Relaxed structures: amorphous SiO2/HfO2 with an oxide layer of 75% Cs and 25% P

Each slab has the added oxide between SiO2 below and HfO2 above. Learned potentials melted, quenched and relaxed it. DFT then relaxed only its middle, for up to 12 steps.

A slab (Cs6Hf24O104P2Si24), relaxed in r2SCAN:
160
Lattice="10.5 0 0 0 10.5 0 0 0 31" pbc="T T F"
O 8.34 2.939 5.436
O 9.342 5.638 5.675
O 2.795 9.296 5.866
O 4.373 0.968 6.024
O 0.444 3.66 6.034
O 0.24 7.899 5.999
Si 9.357 4.074 6.122
O 2.63 5.498 6.14
O 7.881 7.636 6.396
O 5.598 9.187 6.446
Si 9.432 7.019 6.543
O 2.979 3.093 6.641
O 5.832 3.13 6.564
Si 4.148 9.952 6.571
O 5.072 6.774 6.733
Si 1.552 8.604 6.739
Si 7.42 2.819 6.844
Si 1.805 4.212 6.766
Si 4.413 2.364 6.872
Si 6.339 7.835 7.01
Si 3.541 6.37 7.188
O 8.438 3.956 7.52
O 2.469 7.542 7.603
O 0.802 9.751 7.602
O 7.462 1.465 7.777
O 9.897 6.681 8.083
O 1.189 4.68 8.222
O 3.784 10.035 8.164
O 4.423 2.023 8.46
O 3.766 5.393 8.463
O 6.7 7.83 8.588
Si 0.62 0.262 8.841
O 9.77 1.144 8.828
O 1.883 1.278 8.842
Si 3.447 0.871 9.025
Si 0.252 5.694 9.083
Si 8.202 1.289 9.232
O 7.683 10.224 9.618
O 1.538 6.448 9.791
Si 3.123 6.108 9.888
Si 7.305 8.655 9.859
O 0.588 9.83 10.214
O 9.772 5.354 10.308
O 8.62 7.812 10.253
O 3.775 0.649 10.539
O 7.803 2.23 10.464
O 3.875 7.448 10.466
O 3.24 4.869 10.919
O 6.274 8.364 11.055
Si 9.297 6.696 11.178
O 5.831 5.003 11.397
Si 4.764 8.246 11.618
Cs 0.988 2.884 11.7
O 0.103 7.46 11.739
Si 0.422 9.087 11.696
O 4.385 2.682 11.77
Si 4.428 4.238 11.807
Si 4.418 0.915 12.034
Si 7.445 2.008 12.086
O 8.279 6.009 12.226
O 6.125 1.088 12.304
O 4.494 9.672 12.265
Si 7.026 5.046 12.513
O 9.625 9.663 12.465
O 1.748 9.358 12.567
O 8.81 1.508 12.761
O 7.365 3.502 12.755
O 4.695 7.225 12.917
O 3.192 1.062 13.156
O 4.107 4.81 13.346
Si 9.554 0.315 13.643
O 0.632 0.82 13.812
Si 2.088 10.468 13.777
O 6.364 5.679 13.882
P 4.839 6.069 13.948
O 8.773 10.466 14.946
Cs 5.724 9.65 15.176
O 2.567 9.918 15.157
O 4.378 6.41 15.286
Cs 3.598 2.252 16.839
Cs 8.082 2.451 16.82
O 7.881 5.663 16.873
Cs 8.763 8.52 17.053
Cs 3.002 7.945 17.225
O 5.841 0.602 17.703
O 5.847 4.467 17.828
P 6.744 5.733 17.828
O 5.986 7.091 17.823
O 7.205 5.722 19.383
Hf 5.872 0.534 19.591
O 1.781 2.285 19.617
O 4.518 2.346 19.648
O 7.054 2.361 19.587
O 1.824 5.825 19.647
O 4.524 9.223 19.637
O 7.073 9.232 19.565
O 9.819 2.302 19.695
O 9.877 5.816 19.741
O 1.776 9.298 19.665
O 9.829 9.288 19.723
O 4.656 5.813 19.859
Hf 5.799 7.627 19.945
Hf 5.783 3.962 19.962
Hf 0.602 0.552 20.131
Hf 0.63 4.049 20.114
Hf 0.633 7.547 20.187
Hf 3.224 2.261 21.201
Hf 8.379 2.287 21.156
Hf 3.219 5.8 21.23
Hf 8.461 5.781 21.197
Hf 3.241 9.338 21.211
Hf 8.374 9.308 21.163
O 7.329 0.544 21.29
O 7.297 7.465 21.344
O 7.286 4.109 21.384
O 2.011 0.556 21.511
O 2.047 4.041 21.483
O 2.058 7.553 21.54
O 4.527 0.542 21.592
O 9.818 0.552 21.667
O 4.55 3.992 21.663
O 9.83 4.053 21.662
O 9.815 7.539 21.692
O 4.566 7.611 21.666
O 3.407 2.299 23.339
O 8.659 2.299 23.329
O 3.409 5.798 23.34
O 8.66 5.798 23.329
O 3.407 9.301 23.34
O 8.658 9.3 23.33
O 0.686 2.296 23.53
O 5.933 2.295 23.535
O 0.687 5.796 23.528
O 5.934 5.794 23.533
O 0.685 9.294 23.531
O 5.933 9.295 23.535
Hf 4.82 0.545 23.826
Hf 10.072 0.545 23.814
Hf 4.82 4.044 23.826
Hf 10.072 4.045 23.814
Hf 4.822 7.544 23.825
Hf 10.073 7.544 23.814
Hf 2.155 2.294 24.922
Hf 7.409 2.294 24.916
Hf 2.155 5.794 24.922
Hf 7.409 5.793 24.915
Hf 2.155 9.294 24.922
Hf 7.409 9.293 24.916
O 1.009 0.545 25.342
O 3.45 0.548 25.299
O 6.263 0.544 25.347
O 8.702 0.547 25.287
O 1.008 4.046 25.344
O 3.45 4.045 25.298
O 6.262 4.044 25.347
O 8.702 4.047 25.285
O 1.008 7.543 25.344
O 3.45 7.547 25.296
O 6.262 7.543 25.347
O 8.701 7.546 25.284

A slab (Cs6Hf24O104P2Si24), relaxed in r2SCAN:
160
Lattice="10.5 0 0 0 10.5 0 0 0 30" pbc="T T F"
O 6.88 1.986 5.038
O 9.453 3.037 5.028
O 0.9 5.006 5.131
O 8.8 5.603 5.252
O 7.811 8.13 5.273
O 8.746 0.333 5.411
O 3.539 5.602 5.429
O 6.226 5.941 5.531
Si 8.409 1.913 5.614
Si 9.922 4.499 5.648
O 1.839 7.519 5.642
O 4.389 0.881 5.69
O 4.967 3.49 5.737
Si 2.026 5.938 5.895
Si 7.684 6.596 5.875
O 2.057 10.131 5.942
Si 5.539 1.998 5.961
Si 4.941 5.082 6.048
O 10.185 8.838 5.96
Si 8.664 9.329 6.021
Si 1.22 8.806 6.385
Si 3.386 0.126 6.732
O 8.416 2.32 7.185
O 10.035 4.465 7.277
O 3.985 9.291 7.418
O 5.978 1.661 7.507
O 1.813 5.718 7.496
O 7.998 6.759 7.489
O 8.048 9.364 7.541
O 4.933 5.23 7.651
O 3.024 1.074 7.975
O 1.264 8.725 8.006
O 1.68 3.224 8.074
Si 0.859 4.606 8.191
O 5.887 7.891 8.2
Si 7.259 2.281 8.3
Si 7.469 8.053 8.341
Si 4.512 8.521 8.719
Si 2.794 2.379 8.862
O 6.756 3.711 8.888
Si 5.262 4.351 8.953
O 4.171 3.177 9.088
O 3.579 7.293 9.249
O 10.129 10.417 9.202
Si 0.731 9.237 9.422
O 7.861 1.415 9.508
O 0.497 4.903 9.738
O 7.775 8.175 9.921
O 4.816 9.444 10.025
Si 9.164 0.765 10.203
O 5.154 5.342 10.222
O 0.083 7.99 10.229
O 2.22 2.039 10.311
O 1.936 9.782 10.36
Si 3.939 6.372 10.548
O 10.079 1.907 10.884
O 2.678 5.51 11.028
Si 1.15 5.041 11.228
O 8.576 10.29 11.338
Si 7.865 8.842 11.415
Si 1.091 2.105 11.456
Si 4.834 8.946 11.586
O 4.432 7.374 11.706
Si 10.484 7.719 11.836
O 1.093 3.628 12.027
Si 2.055 9.904 11.994
O 0.341 6.154 12.083
O 6.388 9.038 12.073
O 8.924 7.935 12.266
O 1.476 0.866 12.441
O 3.643 9.753 12.365
Cs 7.672 4.322 12.546
O 1.077 8.707 12.552
O 7.379 3.032 14.849
O 6.905 5.492 14.87
Cs 10.181 6.428 15.601
Cs 4.055 6.318 15.653
P 7.074 4.236 15.754
Cs 10.198 1.561 15.888
O 5.768 3.97 16.568
O 0.569 4.145 16.58
O 0.411 9.19 16.641
Cs 5.511 0.845 16.748
O 8.205 4.511 16.77
O 2.607 8.112 17.325
O 2.366 0.161 17.421
O 3.167 4.353 17.46
P 1.639 9.3 17.505
O 8.435 1.912 17.939
Cs 8.058 7.638 18.246
Hf 1.376 4.178 18.254
Hf 4.826 4.202 18.474
Hf 8.209 3.814 18.79
O 4.524 6.287 18.819
O 4.039 2.244 18.988
O 1.269 2.281 19.113
O 6.746 5.208 19.069
O 1.291 9.201 19.072
O 9.903 4.885 19.244
O 1.678 6.045 19.203
O 6.68 9.879 19.174
O 6.469 2.615 19.271
O 3.932 9.457 19.358
Hf 2.889 0.752 19.532
Hf 3.108 7.539 19.491
Hf 7.891 0.932 19.608
O 9.613 0.205 20.299
O 8.907 2.699 20.409
O 4.406 4.29 20.509
O 9.674 7.588 20.587
Hf 0.37 5.959 20.747
Hf 5.763 5.956 20.809
Hf 5.48 9.425 20.795
Hf 0.254 2.276 20.857
Hf 5.335 2.508 20.936
Hf 0.234 9.191 20.881
O 4.363 7.587 21.032
O 4.26 0.73 21.072
O 1.547 0.604 21.219
O 6.821 7.692 21.248
O 1.157 4.08 21.275
O 1.679 7.635 21.252
O 6.795 0.763 21.351
O 6.737 4.177 21.449
O 0.37 2.394 22.957
O 5.621 2.399 22.966
O 0.369 5.898 22.958
O 5.621 5.899 22.965
O 0.371 9.399 22.962
O 5.622 9.402 22.965
O 2.901 2.401 23.153
O 8.15 2.402 23.159
O 2.9 5.899 23.157
O 8.15 5.903 23.165
O 2.901 9.398 23.156
O 8.151 9.404 23.16
Hf 1.786 0.649 23.439
Hf 7.035 0.652 23.449
Hf 1.788 4.148 23.439
Hf 7.038 4.152 23.45
Hf 1.788 7.649 23.441
Hf 7.039 7.653 23.448
Hf 4.372 2.399 24.548
Hf 9.626 2.399 24.546
Hf 4.374 5.898 24.549
Hf 9.628 5.899 24.549
Hf 4.374 9.399 24.548
Hf 9.625 9.401 24.548
O 0.423 0.65 24.918
O 5.671 0.649 24.925
O 0.424 4.147 24.914
O 5.672 4.15 24.924
O 0.424 7.644 24.917
O 5.672 7.649 24.921
O 3.229 0.651 24.964
O 8.48 0.652 24.973
O 3.229 4.149 24.97
O 8.482 4.15 24.975
O 3.229 7.65 24.971
O 8.482 7.655 24.975

A slab (Cs6Hf24O104P2Si24), relaxed in r2SCAN:
160
Lattice="10.5 0 0 0 10.5 0 0 0 31" pbc="T T F"
O 8.882 0.385 5.252
O 0.942 1.291 5.346
O 3.593 0.827 5.479
O 0.524 9.231 5.475
O 6.196 0.616 5.564
O 0.556 6.672 5.706
Si 10.387 0.167 5.832
O 7.774 2.646 6.045
O 2.601 3.229 5.987
Si 7.65 1.052 6.098
Si 2.325 1.642 6.088
O 9.667 4.363 6.203
O 2.803 8.039 6.211
Si 1.197 8.036 6.327
O 5.389 7.23 6.394
Si 4.857 0.524 6.463
O 7.023 5.058 6.468
Si 8.195 3.984 6.824
O 4.294 5.002 6.799
Si 0.125 5.529 6.773
Si 5.708 5.776 7.056
Si 4.173 8.086 7.072
Si 2.924 4.26 7.202
O 4.696 9.592 7.164
O 10.269 0.291 7.442
O 1.544 5.079 7.433
O 7.701 0.554 7.65
O 2.305 1.253 7.691
O 4.858 1.587 7.721
O 9.619 6.216 7.867
O 0.794 8.129 7.925
O 8.791 8.791 8.347
O 8.339 3.732 8.421
Si 8.999 10.402 8.352
Si 3.509 1.893 8.598
O 3.242 3.494 8.607
O 5.988 5.991 8.643
O 3.883 7.493 8.565
Si 9.894 7.629 8.603
Si 4.883 6.722 9.601
O 9.473 0.418 9.804
Si 8.117 3.527 9.999
O 1.232 5.096 9.957
O 3.294 1.436 10.121
O 10.232 7.324 10.185
O 7.032 2.365 10.373
O 4.02 5.604 10.406
O 9.578 3.001 10.485
O 5.621 7.75 10.583
O 6.752 10.207 10.712
O 7.75 4.887 10.808
Si 2.579 5.087 10.906
Si 9.821 1.486 10.972
Si 0.477 6.124 10.999
O 0.89 1.46 11.445
Si 2.469 1.98 11.422
Si 7.056 1.133 11.464
Si 5.82 9.08 11.473
O 2.647 3.602 11.568
O 4.394 9.756 11.841
O 1.902 6.298 11.857
O 9.985 5.377 12.028
O 8.618 1.172 12.064
Si 8.375 5.569 12.15
O 8.167 7.142 12.297
O 5.878 1.316 12.562
O 3.17 1.348 12.713
O 6.464 8.841 12.923
Si 4.52 0.406 13.024
O 7.756 4.822 13.471
Si 7.731 8.082 13.597
Cs 1.07 9.777 14.079
O 8.799 8.957 14.3
O 4.501 0.029 14.519
O 6.967 6.944 14.582
P 7.633 5.554 14.929
Cs 4.319 2.855 15.206
Cs 0.436 3.681 15.156
O 9.003 5.736 15.462
O 6.611 4.744 15.695
Cs 4.268 7.902 16.152
Cs 7.874 1.281 16.319
O 0.507 0.836 16.545
O 3.893 4.866 17.07
O 2.276 2.5 17.195
Cs 9.903 8.228 17.29
P 1.501 1.238 17.636
O 0.623 4.707 17.843
Hf 5.987 4.73 17.832
O 2.499 0.055 17.895
O 5.555 2.743 18.069
O 7.956 4.597 18.216
O 5.692 6.614 18.231
Hf 2.557 4.41 18.397
O 0.787 1.558 18.969
O 7.635 8.419 19.026
O 7.533 0.881 19.101
O 4.606 8.69 19.063
Hf 9.647 4.697 19.163
O 2.759 6.181 19.391
Hf 6.322 9.843 19.403
Hf 3.06 9.789 19.739
O 5.091 4.684 19.775
O 1.177 8.924 19.82
O 4.666 0.625 19.884
O 2.953 3.062 19.889
O 9.724 6.578 19.865
Hf 5.023 2.606 19.956
Hf 4.787 6.714 19.985
O 9.508 2.997 20.216
O 0.918 4.668 20.646
Hf 8.435 1.372 20.84
Hf 1.081 2.574 20.825
Hf 1.235 6.728 20.825
Hf 8.369 7.915 20.829
O 9.091 9.851 20.766
O 2.299 0.675 21.12
O 6.566 6.767 21.139
O 3.093 7.992 21.051
O 6.681 2.495 21.189
O 6.649 9.58 21.258
Hf 0.454 9.813 21.495
O 10.366 1.249 21.754
O 10.43 7.892 21.876
O 4.366 2.751 22.275
O 4.39 6.158 22.308
O 4.351 9.768 22.496
O 7.833 0.981 22.849
O 1.973 6.198 22.846
Hf 3.408 0.974 22.95
O 1.948 2.844 22.856
O 7.734 4.532 22.908
O 7.848 8.006 22.885
Hf 3.467 4.479 23.041
Hf 3.508 7.991 23.035
O 1.923 9.653 23.022
Hf 6.329 2.745 23.224
Hf 6.329 6.249 23.223
Hf 6.329 9.746 23.226
O 5.439 0.996 23.849
O 5.441 4.497 23.841
O 5.438 7.996 23.85
O 9.914 2.736 23.88
O 9.913 6.242 23.882
O 9.913 9.74 23.891
Hf 8.851 0.994 24.596
Hf 8.853 4.495 24.583
Hf 8.851 7.995 24.592
O 2.491 0.992 24.769
Hf 1.165 2.741 24.816
O 2.493 4.496 24.768
Hf 1.166 6.243 24.818
O 2.495 7.995 24.779
Hf 1.166 9.74 24.822
O 7.637 2.744 24.943
O 7.635 6.238 24.938
O 7.634 9.74 24.949
O 0.126 0.995 25.665
O 0.126 4.489 25.656
O 0.125 7.989 25.663

A slab (Cs6Hf24O104P2Si24), relaxed in r2SCAN:
160
Lattice="10.5 0 0 0 10.5 0 0 0 30" pbc="T T F"
O 8.595 2.858 5.009
O 0.786 3.398 5.185
O 10.207 0.818 5.273
O 5.875 2.416 5.33
O 2.65 5.409 5.347
O 3.262 2.797 5.484
O 1.741 9.798 5.549
Si 10.053 2.413 5.611
O 3.583 8.041 5.557
O 4.184 0.282 5.769
Si 7.246 3.088 5.91
Si 2.167 3.931 5.888
Si 4.482 1.883 6.014
O 9.866 8.601 5.967
O 5.073 6.066 6.121
Si 3.209 9.513 6.145
Si 0.245 10.005 6.083
O 7.181 4.684 6.192
Si 3.532 6.531 6.161
O 7.477 7.368 6.159
Si 6.567 6.095 6.696
Si 8.673 8.107 6.991
O 10.048 2.59 7.221
O 7.49 2.323 7.319
O 2.063 4.099 7.523
O 4.572 2.184 7.603
O 2.935 6.519 7.682
O 3.147 9.309 7.747
O 0.291 10.341 7.673
O 8.343 9.506 7.786
Si 8.811 2.454 8.241
O 6.499 6.269 8.317
O 8.938 7.068 8.26
Si 2.335 5.307 8.593
Si 9.527 10.202 8.683
Si 4.801 1.696 9.115
O 4.883 0.078 9.177
O 9.058 1.164 9.171
O 8.775 3.751 9.18
Si 3.695 9.481 9.243
O 0.938 5.675 9.334
Si 7.651 6.897 9.28
O 6.116 2.428 9.711
O 3.402 4.943 9.74
O 4.286 8.18 10.027
O 7.275 8.271 10.007
O 9.962 9.38 9.989
O 3.574 2.077 10.129
O 2.435 9.94 10.179
O 7.952 5.849 10.476
Si 8.607 4.391 10.626
Si 0.685 5.74 10.938
Si 6.076 3.044 11.212
O 5.267 4.425 11.298
O 10.055 4.587 11.339
O 0.002 7.146 11.302
O 7.294 0.22 11.352
Si 3.61 4.998 11.39
Si 10.093 8.674 11.428
Si 7.253 9.181 11.399
O 7.639 3.468 11.584
Si 4.484 7.961 11.636
Si 3.624 2.136 11.767
O 2.028 5.632 11.756
Si 2.311 9.942 11.794
O 4.278 6.429 12.052
O 5.219 2.018 12.182
O 3.116 3.588 12.238
O 5.949 8.453 12.165
O 8.67 8.67 12.22
O 0.791 9.499 12.215
O 2.669 0.937 12.339
Cs 9.835 1.597 12.333
O 3.366 8.882 12.417
Cs 6.881 5.923 13.407
O 0.198 1.492 14.984
Cs 9.322 7.889 15.762
Cs 2.699 4.405 15.919
O 2.512 1.109 16.017
O 7.776 5.018 15.957
Cs 8.104 1.796 16.066
Cs 3.032 8.768 16.066
P 1.037 1.28 16.222
O 5.708 6.19 16.932
P 6.72 5.015 17.008
O 0.448 10.464 16.951
O 6.013 3.619 17.098
O 1.026 6.864 17.147
O 0.77 2.489 17.21
O 7.249 5.245 18.481
O 6.802 1.179 18.795
O 1.778 4.655 18.774
O 9.587 8.261 18.805
O 6.867 8.457 18.83
O 4.332 1.337 18.893
O 9.471 1.397 18.872
O 9.784 4.782 18.927
Hf 0.538 6.498 18.911
O 4.386 8.331 18.866
Hf 0.137 10.09 18.924
O 4.606 4.817 19.029
Hf 5.59 2.952 19.054
Hf 5.683 6.678 19.11
Hf 0.491 3.032 19.182
O 1.619 8.842 19.372
Hf 5.683 10.063 19.353
O 1.438 1.034 19.513
O 7.133 3.207 20.317
Hf 8.222 1.372 20.385
Hf 3.057 4.815 20.35
Hf 8.399 4.9 20.372
Hf 3.105 8.205 20.436
Hf 8.298 8.292 20.381
Hf 3.081 1.453 20.476
O 1.946 6.534 20.45
O 7.103 6.558 20.561
O 1.914 3.133 20.706
O 4.442 6.608 20.847
O 7.024 10.087 20.79
O 9.594 10.073 20.804
O 4.437 3.037 20.854
O 9.618 3.064 20.877
O 9.62 6.604 20.865
O 4.171 10.083 20.855
O 3.222 1.331 22.535
O 8.472 1.337 22.529
O 3.218 4.835 22.533
O 8.467 4.837 22.531
O 3.221 8.335 22.536
O 8.47 8.329 22.533
O 0.498 1.33 22.732
O 5.75 1.331 22.722
O 0.496 4.832 22.736
O 5.745 4.832 22.723
O 0.498 8.325 22.734
O 5.747 8.332 22.724
Hf 4.632 3.081 23.014
Hf 9.883 3.081 23.017
Hf 4.631 6.581 23.013
Hf 9.881 6.578 23.023
Hf 4.631 10.082 23.017
Hf 9.885 10.079 23.016
Hf 1.969 1.329 24.121
Hf 7.219 1.331 24.113
Hf 1.97 4.829 24.122
Hf 7.216 4.831 24.114
Hf 1.969 8.328 24.123
Hf 7.216 8.33 24.115
O 0.82 3.08 24.547
O 3.262 3.08 24.487
O 6.069 3.081 24.54
O 8.51 3.083 24.486
O 3.265 6.581 24.49
O 6.069 6.582 24.539
O 8.511 6.58 24.494
O 0.82 10.077 24.546
O 3.263 10.084 24.493
O 6.07 10.082 24.541
O 8.511 10.084 24.483
O 0.822 6.579 24.554

A slab (Cs6Hf24O104P2Si24), relaxed in r2SCAN:
160
Lattice="10.5 0 0 0 10.5 0 0 0 30" pbc="T T F"
O 2.804 2.815 5.085
O 8.186 3.61 5.066
O 5.684 2.677 5.232
O 4.209 0.537 5.296
O 9.304 6.249 5.323
O 0.268 4.088 5.406
O 7.726 0.898 5.45
O 0.856 7.983 5.508
Si 4.201 2.12 5.658
Si 7.235 2.443 5.741
Si 9.264 4.665 5.739
O 8.827 8.846 5.749
O 6.186 9.282 5.729
O 3.549 8.567 5.816
Si 1.425 3.113 5.977
Si 9.853 7.605 6.059
Si 4.667 9.713 6.117
Si 7.643 9.903 6.142
O 0.707 1.694 6.37
Si 2.077 8.446 6.491
O 1.689 9.894 7.096
O 4.124 2.274 7.264
O 8.797 4.752 7.294
O 7.365 2.613 7.363
O 1.978 3.761 7.362
Si 0.971 0.713 7.653
O 2.145 7.383 7.724
O 10.065 7.369 7.685
O 4.688 10.034 7.705
O 7.71 10.076 7.752
Si 2.926 2.761 8.231
Si 7.881 3.848 8.281
O 10.11 0.345 8.416
O 1.993 1.491 8.661
Si 0.854 7.152 8.688
O 6.792 4.837 8.988
Si 8.719 10.229 8.999
Si 4.763 10.036 9.299
O 8.827 3.242 9.42
O 3.678 3.51 9.414
O 0.959 5.654 9.392
O 8.574 8.738 9.667
O 5.851 8.947 9.748
O 3.277 9.732 9.902
O 5.156 0.966 10.001
O 0.801 8.12 9.998
O 8.18 0.694 10.163
Si 6.683 5.419 10.514
Si 7.208 8.548 10.56
O 6.957 6.967 10.8
Si 3.956 3.976 10.915
Si 1.071 5.093 10.926
Si 8.927 3.517 11.003
O 5.177 5.044 11.029
O 10.476 3.957 11.262
O 2.544 4.584 11.395
O 7.861 4.707 11.375
Si 2.755 9.91 11.428
Si 5.036 1.23 11.607
Si 0.993 7.859 11.611
O 1.329 0.16 11.672
Si 7.993 0.669 11.815
O 4.381 2.713 11.844
O 0.779 6.308 11.94
O 7.385 9.464 11.867
O 8.515 2.34 11.958
O 2.512 8.385 11.988
O 3.975 0.148 12.239
O 6.449 1.162 12.352
O 10.492 8.631 12.586
O 9.281 0.302 12.79
Si 0.283 10.223 12.945
Cs 6.421 3.748 14.165
O 0.962 0.023 14.328
Cs 10.227 2.914 14.376
Cs 7.543 9.172 14.902
Cs 3.208 8.84 15.191
O 8.059 1.501 15.527
O 7.987 6.064 16.032
O 2.304 6.332 16.134
Cs 2.708 1.861 16.314
O 9.684 4.33 16.904
O 7.197 3.865 16.993
P 8.27 4.971 17.016
O 5.601 0.824 17.107
Hf 7.441 1.595 17.282
Cs 10.21 7.85 17.287
O 3.644 4.599 17.426
P 2.622 5.743 17.46
O 1.343 5.372 18.298
O 8.475 10.478 18.343
O 8.464 5.541 18.522
O 3.201 6.766 18.504
O 0.943 9.94 18.601
O 0.862 2.481 18.725
O 8.823 2.521 18.819
O 6.17 9.306 18.808
O 3.676 2.369 18.888
O 6.163 2.501 18.895
O 5.796 6.035 18.885
O 3.643 9.518 18.851
Hf 10.176 4.132 19.047
Hf 4.963 0.642 19.102
Hf 4.968 4.118 19.116
Hf 10.2 0.829 19.195
Hf 4.913 7.835 19.314
Hf 2.131 9.542 20.249
Hf 2.273 2.491 20.344
O 1.097 7.754 20.324
Hf 7.601 9.483 20.271
Hf 7.508 2.532 20.428
Hf 2.116 6.14 20.39
Hf 7.43 6.088 20.357
O 1.082 4.314 20.549
O 6.404 0.702 20.554
O 6.391 4.268 20.623
O 3.656 4.362 20.63
O 8.756 7.758 20.604
O 1.092 0.822 20.718
O 8.935 4.273 20.744
O 3.62 0.749 20.798
O 8.927 0.701 20.816
O 3.601 7.706 20.834
O 6.292 7.76 20.765
O 2.494 2.511 22.442
O 7.744 2.519 22.445
O 2.499 6.017 22.441
O 7.747 6.015 22.447
O 2.497 9.522 22.446
O 7.748 9.515 22.446
O 5.022 2.514 22.639
O 10.272 2.516 22.642
O 5.025 6.017 22.643
O 10.275 6.014 22.636
O 5.027 9.516 22.637
O 10.274 9.515 22.644
Hf 3.908 0.764 22.93
Hf 9.16 0.765 22.93
Hf 3.911 4.265 22.925
Hf 9.158 4.266 22.93
Hf 3.912 7.767 22.927
Hf 9.161 7.764 22.93
Hf 1.246 2.514 24.029
Hf 6.493 2.514 24.03
Hf 1.246 6.014 24.025
Hf 6.497 6.015 24.033
Hf 1.246 9.515 24.031
Hf 6.495 9.515 24.029
O 2.539 0.767 24.405
O 7.787 0.768 24.401
O 2.541 4.264 24.395
O 7.79 4.267 24.405
O 2.54 7.767 24.397
O 7.791 7.765 24.403
O 0.098 0.766 24.457
O 5.346 0.764 24.456
O 0.099 4.268 24.455
O 5.348 4.265 24.454
O 0.1 7.762 24.456
O 5.349 7.769 24.457

A slab (Cs6Hf24O104P2Si24), relaxed in r2SCAN:
160
Lattice="10.5 0 0 0 10.5 0 0 0 30" pbc="T T F"
O 7.322 1.73 5.065
O 6.641 9.567 5.145
O 9.236 10.458 5.174
O 7.495 7.1 5.331
O 0.609 8.67 5.29
O 7.77 4.581 5.383
O 1.306 0.767 5.534
Si 7.697 0.242 5.618
O 10.034 6.24 5.597
O 4.83 7.526 5.733
O 2.22 6.694 5.791
Si 0.179 10.134 5.829
Si 6.352 8.117 5.877
O 3.028 2.708 6.004
Si 7.357 3.101 5.972
Si 8.454 5.959 5.973
O 4.219 4.967 6.093
Si 0.727 7.261 6.091
Si 3.73 6.478 6.357
O 5.844 3.1 6.589
Si 1.938 1.7 6.706
Si 4.263 3.494 6.76
O 8.655 2.882 6.9
O 7.672 0.173 7.252
O 0.671 2.4 7.507
O 6.643 8.289 7.46
O 0.143 10.117 7.459
O 8.443 6.073 7.606
O 0.541 7.594 7.691
O 2.887 0.908 7.792
O 3.634 6.554 7.955
Si 9.725 2.888 8.088
Si 7.491 9.409 8.261
O 3.903 3.24 8.352
Si 0.024 8.908 8.539
O 10.012 4.357 8.723
O 8.906 8.868 8.87
Si 9.064 5.613 9.01
Si 3.183 1.974 9.303
O 8.917 2.102 9.261
Si 3.897 6.65 9.479
O 6.538 9.878 9.457
O 4.271 8.188 9.849
O 0.921 8.985 9.881
O 4.605 1.301 9.954
O 7.801 5.274 9.982
O 10.028 6.521 9.964
O 5.098 5.766 10.145
O 1.903 1.188 10.226
O 2.574 6.111 10.239
Si 5.845 0.426 10.448
O 2.826 3.369 10.425
Si 8.571 1.994 10.832
O 7.124 1.241 11.072
Si 2.51 4.726 11.141
Si 4.383 8.581 11.406
O 9.867 1.316 11.452
Si 7.905 4.896 11.55
Si 10.458 6.211 11.505
Si 1.319 8.87 11.452
Si 1.036 1.269 11.64
O 8.342 3.367 11.666
O 5.25 9.931 11.654
O 1.009 4.996 11.777
Si 5.091 5.777 11.767
O 2.868 8.677 11.915
O 0.499 7.613 12.107
O 0.941 10.198 12.238
O 3.741 5.004 12.284
O 6.463 5.094 12.29
O 9.051 5.818 12.263
O 5.082 7.352 12.251
O 1.536 2.2 12.799
Cs 8.294 9.285 13.046
Cs 4.31 1.963 13.412
O 6.847 0.348 15.01
Cs 1.187 4.212 15.113
O 7.191 7.309 15.067
Cs 4.788 8.864 15.237
Cs 0.858 0.356 15.302
Cs 6.714 4.331 15.339
O 3.216 2.048 16.007
P 8.266 7.331 16.111
O 9.122 8.615 16.086
O 9.075 6.008 16.153
P 7.133 1.008 16.333
O 8.478 1.806 16.297
O 6.015 1.946 16.787
O 7.338 10.47 17.524
O 7.696 7.357 17.613
Hf 3.932 2.282 17.713
O 2.108 10.133 17.779
O 2.617 4.12 17.859
O 7.894 3.94 18.009
O 10.41 3.88 17.963
O 5.119 4.108 17.958
O 2.509 7.286 18.005
O 5.01 7.388 18.038
O 10.049 0.406 18.065
O 4.656 0.265 18.174
O 10.194 7.376 18.209
Hf 9.134 2.276 18.28
Hf 9.134 5.571 18.325
Hf 9.084 9.127 18.256
Hf 3.768 5.668 18.493
Hf 3.606 9.026 18.528
O 2.384 1.993 19.219
Hf 1.185 0.307 19.436
Hf 6.24 0.378 19.463
O 7.629 1.947 19.526
Hf 1.341 3.795 19.471
Hf 6.447 3.845 19.476
Hf 6.433 7.394 19.508
Hf 1.174 7.33 19.581
O 7.598 9.106 19.599
O 7.637 5.749 19.678
O 5.175 2.176 19.922
O 10.423 2.156 19.95
O 2.396 5.59 19.937
O 10.34 9.139 19.945
O 10.389 5.537 19.957
O 5.137 5.625 20.011
O 2.374 9.06 20.048
O 5.112 9.079 20.018
O 1.028 0.356 21.646
O 6.277 0.356 21.636
O 1.027 3.854 21.643
O 6.275 3.859 21.636
O 1.028 7.36 21.642
O 6.276 7.356 21.634
O 3.749 0.36 21.829
O 9.002 0.357 21.836
O 3.746 3.857 21.828
O 9.001 3.858 21.836
O 3.75 7.357 21.836
O 8.999 7.36 21.831
Hf 4.866 2.109 22.115
Hf 10.117 2.108 22.128
Hf 4.863 5.606 22.118
Hf 10.114 5.61 22.121
Hf 4.866 9.109 22.116
Hf 10.118 9.107 22.127
Hf 2.284 0.356 23.227
Hf 7.53 0.356 23.222
Hf 2.28 3.855 23.226
Hf 7.527 3.857 23.222
Hf 2.28 7.357 23.226
Hf 7.527 7.357 23.221
O 0.985 2.108 23.604
O 3.429 2.107 23.645
O 6.234 2.11 23.589
O 8.674 2.107 23.649
O 0.982 5.611 23.594
O 3.424 5.603 23.646
O 6.229 5.608 23.593
O 8.672 5.61 23.645
O 0.988 9.106 23.601
O 3.43 9.11 23.645
O 6.234 9.108 23.59
O 8.676 9.105 23.649
